Relaxed structures: I41/amd Sn(101) on I4/m Ti5Se4(110)

7 cells of Sn(101) on 6 of Ti5Se4(110), with [3-1-3] along [001]; the film is strained by +5.0% and +0.2% in the plane and −1.9% along its normal. The learned potential PET-MAD placed the film on the substrate, for up to three pairs of terminations. DFT then relaxed up to 6 Å on each side of the interface, with the rest of the substrate held and the rest of the film rigid, and the same atoms of each slab alone.

The interface (Se48Sn70Ti60), relaxed in r2SCAN+rVV10:
178
Lattice="-10.4541 0 0 3.4847 -13.6585 0 0 0 38.4" pbc="T T F"
Se -6.971 -12.202 6.755
Se -3.486 -12.202 6.755
Se -0.001 -12.202 6.755
Se -8.713 -5.372 6.755
Se -5.228 -5.372 6.755
Se -1.743 -5.372 6.755
Ti -6.971 -7.237 7.06
Ti -3.487 -7.237 7.06
Ti -0.002 -7.237 7.06
Ti -8.714 -0.408 7.06
Ti -5.229 -0.408 7.06
Ti -1.744 -0.408 7.06
Se -5.228 -9.071 7.502
Se -1.743 -9.071 7.502
Se 1.742 -9.071 7.502
Se -6.97 -2.242 7.502
Se -3.485 -2.242 7.502
Se -0.001 -2.242 7.502
Ti -5.227 -11.413 8.527
Ti -1.742 -11.413 8.527
Ti 1.742 -11.413 8.527
Ti -6.97 -4.584 8.527
Ti -3.485 -4.584 8.527
Ti 0 -4.584 8.527
Ti -6.968 -13.646 9.032
Ti -3.484 -13.646 9.032
Ti 0.001 -13.646 9.032
Ti -8.711 -6.817 9.032
Ti -5.226 -6.817 9.032
Ti -1.741 -6.817 9.032
Ti -6.97 -9.019 9.437
Ti -3.485 -9.019 9.437
Ti 0 -9.019 9.437
Ti -8.712 -2.189 9.437
Ti -5.227 -2.189 9.437
Ti -1.743 -2.189 9.437
Se -6.971 -11.386 10.457
Se -3.486 -11.386 10.457
Se -0.001 -11.386 10.457
Se -8.713 -4.556 10.457
Se -5.228 -4.556 10.457
Se -1.744 -4.556 10.457
Ti -5.227 -13.212 11.191
Ti -1.742 -13.212 11.191
Ti 1.742 -13.212 11.191
Se -5.227 -8.299 11.245
Se -1.742 -8.299 11.245
Se 1.742 -8.299 11.245
Ti -6.969 -6.383 11.191
Ti -3.485 -6.383 11.191
Ti 0 -6.383 11.191
Se -6.969 -1.47 11.245
Se -3.485 -1.47 11.245
Se 0 -1.47 11.245
Se -5.224 -12.201 13.566
Se -1.734 -12.187 13.558
Se 1.748 -12.188 13.565
Ti -5.213 -7.275 13.611
Ti -1.743 -7.276 13.611
Ti 1.746 -7.277 13.613
Se -6.968 -5.366 13.562
Se -3.475 -5.358 13.563
Se 0.011 -5.362 13.564
Ti -6.956 -0.447 13.613
Ti -3.481 -0.449 13.607
Ti -0.002 -0.445 13.616
Se -6.969 -9.084 14.324
Se -3.473 -9.089 14.327
Se 0.002 -9.08 14.323
Se -8.71 -2.253 14.335
Se -5.229 -2.259 14.321
Se -1.73 -2.255 14.327
Ti -6.959 -11.464 15.398
Ti -3.475 -11.464 15.372
Ti 0.007 -11.443 15.379
Ti -8.711 -4.638 15.413
Ti -5.223 -4.629 15.369
Ti -1.711 -4.623 15.378
Ti -5.216 -13.654 15.822
Ti -1.751 -13.657 15.789
Ti 1.765 -13.652 15.797
Ti -6.963 -6.822 15.801
Ti -3.466 -6.832 15.801
Ti 0.005 -6.817 15.804
Ti -5.218 -9.076 16.216
Ti -1.727 -9.061 16.235
Ti 1.73 -9.044 16.234
Ti -6.97 -2.232 16.235
Ti -3.484 -2.232 16.214
Ti 0.011 -2.224 16.248
Se -5.211 -11.43 17.274
Se -1.748 -11.424 17.284
Se 1.755 -11.423 17.297
Se -6.941 -4.596 17.288
Se -3.478 -4.589 17.251
Se 0.006 -4.608 17.323
Ti -0.016 -13.216 17.912
Se -6.978 -8.29 17.968
Se -3.488 -8.316 18.002
Se 0.021 -8.244 18.011
Ti -5.217 -6.401 18.009
Ti -1.779 -6.377 18.012
Se -5.225 -1.46 17.985
Se -1.734 -1.462 17.979
Se -8.727 -1.433 18.028
Ti -3.469 -13.206 18.102
Ti -6.98 -13.16 18.181
Ti -8.677 -6.318 18.158
Sn -6.025 -11.332 20.451
Sn -4.423 -5.425 20.561
Sn -8.089 -4.409 20.587
Sn 0.507 -13.286 20.704
Sn -3.097 -12.143 20.761
Sn -1.922 -9.39 20.841
Sn -8.434 -7.577 20.808
Sn -0.518 -3.524 20.762
Sn -6.889 -1.65 20.775
Sn -1.574 -6.338 20.901
Sn 0.92 -10.315 21.014
Sn -5.518 -8.34 20.962
Sn -0.124 -0.55 20.956
Sn -3.991 -2.496 21.087
Sn -6.286 -5.008 23.021
Sn -1.269 -12.838 23.137
Sn -7.564 -10.875 23.213
Sn 0.252 -6.978 23.195
Sn -8.668 -1.115 23.189
Sn -3.677 -8.901 23.255
Sn -2.09 -3.07 23.335
Sn -4.611 -11.793 23.549
Sn -3.192 -5.901 23.616
Sn 0.908 -4.014 23.567
Sn -0.648 -9.859 23.706
Sn -7.118 -7.879 23.71
Sn -5.654 -2.064 23.712
Sn -1.643 -0.05 23.66
Sn -2.574 -12.378 25.905
Sn 1.409 -10.427 25.905
Sn -5.063 -8.476 25.905
Sn -1.08 -6.525 25.905
Sn -7.552 -4.573 25.905
Sn -3.57 -2.622 25.905
Sn -10.041 -0.671 25.905
Sn 0.319 -13.258 26.486
Sn -6.152 -11.306 26.486
Sn -2.17 -9.355 26.486
Sn 1.813 -7.404 26.486
Sn -4.659 -5.453 26.486
Sn -0.676 -3.502 26.486
Sn -7.148 -1.55 26.486
Sn -4.142 -11.884 28.794
Sn -0.159 -9.932 28.794
Sn -6.631 -7.981 28.794
Sn -2.648 -6.03 28.794
Sn -9.12 -4.079 28.794
Sn -5.138 -2.128 28.794
Sn -1.155 -0.176 28.794
Sn -1.169 -12.781 29.155
Sn -7.641 -10.829 29.155
Sn -3.658 -8.878 29.155
Sn 0.324 -6.927 29.155
Sn -6.148 -4.976 29.155
Sn -2.165 -3.025 29.155
Sn -8.637 -1.073 29.155
Sn 0.779 -13.381 31.443
Sn -5.692 -11.43 31.443
Sn -1.71 -9.479 31.443
Sn -8.181 -7.527 31.443
Sn -4.199 -5.576 31.443
Sn -0.216 -3.625 31.443
Sn -6.688 -1.674 31.443
Sn -2.832 -12.297 31.691
Sn 1.15 -10.346 31.691
Sn -5.321 -8.395 31.691
Sn -1.339 -6.443 31.691
Sn -7.81 -4.492 31.691
Sn -3.828 -2.541 31.691
Sn -10.299 -0.59 31.691

The strained slab of I41/amd Sn(101) alone (Sn70), relaxed in r2SCAN+rVV10:
70
Lattice="-10.4541 0 0 3.4847 -13.6585 0 0 0 24" pbc="T T F"
Sn 0.488 -13.297 6.526
Sn -5.983 -11.346 6.526
Sn -2 -9.396 6.526
Sn -8.472 -7.444 6.526
Sn -4.49 -5.493 6.526
Sn -0.508 -3.542 6.525
Sn -6.979 -1.59 6.526
Sn -3.101 -12.211 6.722
Sn 0.882 -10.259 6.721
Sn -5.589 -8.309 6.722
Sn -1.607 -6.358 6.722
Sn -8.079 -4.405 6.721
Sn -4.096 -2.455 6.721
Sn -0.114 -0.503 6.721
Sn -1.235 -12.814 9.011
Sn 2.747 -10.862 9.011
Sn -3.723 -8.911 9.011
Sn 0.259 -6.96 9.011
Sn -6.214 -5.009 9.01
Sn -2.231 -3.057 9.01
Sn -8.702 -1.106 9.011
Sn -4.677 -11.781 9.418
Sn -0.693 -9.83 9.418
Sn -7.165 -7.879 9.418
Sn -3.183 -5.928 9.418
Sn 0.8 -3.976 9.417
Sn -5.672 -2.025 9.417
Sn -1.689 -0.074 9.417
Sn -2.634 -12.352 11.702
Sn 1.348 -10.401 11.702
Sn -5.123 -8.45 11.702
Sn -1.141 -6.499 11.702
Sn -7.612 -4.547 11.702
Sn -3.63 -2.596 11.702
Sn -10.101 -0.645 11.702
Sn 0.259 -13.232 12.283
Sn -6.213 -11.281 12.283
Sn -2.23 -9.329 12.283
Sn 1.752 -7.378 12.283
Sn -4.719 -5.427 12.283
Sn -0.737 -3.476 12.283
Sn -7.209 -1.524 12.283
Sn -4.202 -11.858 14.59
Sn -0.22 -9.907 14.59
Sn -6.691 -7.955 14.59
Sn -2.709 -6.004 14.59
Sn -9.18 -4.053 14.59
Sn -5.198 -2.102 14.59
Sn -1.215 -0.151 14.59
Sn -1.23 -12.755 14.952
Sn 2.753 -10.803 14.952
Sn -3.719 -8.852 14.952
Sn 0.264 -6.901 14.952
Sn -6.208 -4.95 14.952
Sn -2.225 -2.999 14.952
Sn -8.697 -1.047 14.952
Sn 0.719 -13.355 17.239
Sn -5.753 -11.404 17.239
Sn -1.77 -9.453 17.239
Sn -8.242 -7.501 17.239
Sn -4.259 -5.55 17.239
Sn -0.277 -3.599 17.239
Sn -6.748 -1.648 17.239
Sn -2.893 -12.271 17.487
Sn 1.09 -10.32 17.487
Sn -5.382 -8.369 17.487
Sn -1.399 -6.418 17.487
Sn -7.871 -4.466 17.487
Sn -3.888 -2.515 17.487
Sn 0.094 -0.564 17.487
